Relaxed crystal structures

CoPt2 (P-3m1), relaxed in r2SCAN:
{"group": "P-3m1", "cell": {"a": 2.715, "c": 6.654}, "sites": [["Co", "1a", 0, 0, 0], ["Pt", "2d", "1/3", "2/3", 0.3143]]}

CoPt2 (R-3m), relaxed in r2SCAN:
{"group": "R-3m", "cell": {"a": 2.708, "c": 20.131}, "sites": [["Co", "3a", 0, 0, 0], ["Pt", "6c", 0, 0, 0.2291]]}

CoPt2 (P63mc), relaxed in r2SCAN:
{"group": "P6_3mc", "cell": {"a": 2.712, "c": 13.369}, "sites": [["Pt", "2a", 0, 0, 0], ["Co", "2b", "1/3", "2/3", 0.1571], ["Pt", "2b", "1/3", "2/3", 0.8136]]}

CoPt3 (Cmmm), relaxed in r2SCAN:
{"group": "Cmmm", "cell": {"a": 11.057, "b": 15.256, "c": 2.731}, "sites": [["Co", "4g", 0.1054, 0, 0], ["Co", "4j", 0, 0.1122, 0.5], ["Pt", "4g", 0.3705, 0, 0], ["Pt", "8p", 0.1229, 0.2441, 0], ["Pt", "4j", 0, 0.3725, 0.5], ["Pt", "8q", 0.2356, 0.117, 0.5]]}

CoPt2 (P63/mmc), relaxed in r2SCAN:
{"group": "P6_3/mmc", "cell": {"a": 2.716, "c": 13.368}, "sites": [["Co", "2c", "1/3", "2/3", 0.25], ["Pt", "4f", "1/3", "2/3", 0.5928]]}

Co2Pt9 (P-3m1), relaxed in r2SCAN:
{"group": "P-3m1", "cell": {"a": 2.737, "c": 24.901}, "sites": [["Pt", "1a", 0, 0, 0], ["Pt", "2d", "1/3", "2/3", 0.0936], ["Pt", "2d", "1/3", "2/3", 0.8123], ["Pt", "2c", 0, 0, 0.2834], ["Co", "2d", "1/3", "2/3", 0.3665], ["Pt", "2d", "1/3", "2/3", 0.5497]]}

CoPt6 (P-3m1), relaxed in r2SCAN:
{"group": "P-3m1", "cell": {"a": 2.745, "c": 31.8}, "sites": [["Pt", "2d", "1/3", "2/3", 0.0365], ["Pt", "2c", 0, 0, 0.1094], ["Pt", "2d", "1/3", "2/3", 0.8175], ["Pt", "2d", "1/3", "2/3", 0.256], ["Pt", "2c", 0, 0, 0.3309], ["Co", "2d", "1/3", "2/3", 0.6041], ["Pt", "2d", "1/3", "2/3", 0.4611]]}

Co2Pt9 (C2/m), relaxed in r2SCAN:
{"group": "C2/m", "cell": {"a": 14.02, "b": 3.887, "c": 6.174, "beta": 105.56}, "sites": [["Pt", "2a", 0, 0, 0], ["Pt", "4i", 0.0897, 0, 0.4492], ["Pt", "4i", 0.1833, 0, 0.909], ["Pt", "4i", 0.2696, 0, 0.3656], ["Co", "4i", 0.362, 0, 0.8161], ["Pt", "4i", 0.4544, 0, 0.2597]]}

Co2Pt9 (I4/mmm), relaxed in r2SCAN:
{"group": "I4/mmm", "cell": {"a": 2.737, "c": 42.906}, "sites": [["Pt", "2a", 0, 0, 0], ["Pt", "4e", 0, 0, 0.4529], ["Pt", "4e", 0, 0, 0.0944], ["Pt", "4e", 0, 0, 0.3573], ["Co", "4e", 0, 0, 0.1842], ["Pt", "4e", 0, 0, 0.2745]]}

CoPt2 (I4/mmm), relaxed in r2SCAN:
{"group": "I4/mmm", "cell": {"a": 2.712, "c": 11.438}, "sites": [["Co", "2a", 0, 0, 0], ["Pt", "4e", 0, 0, 0.3426]]}
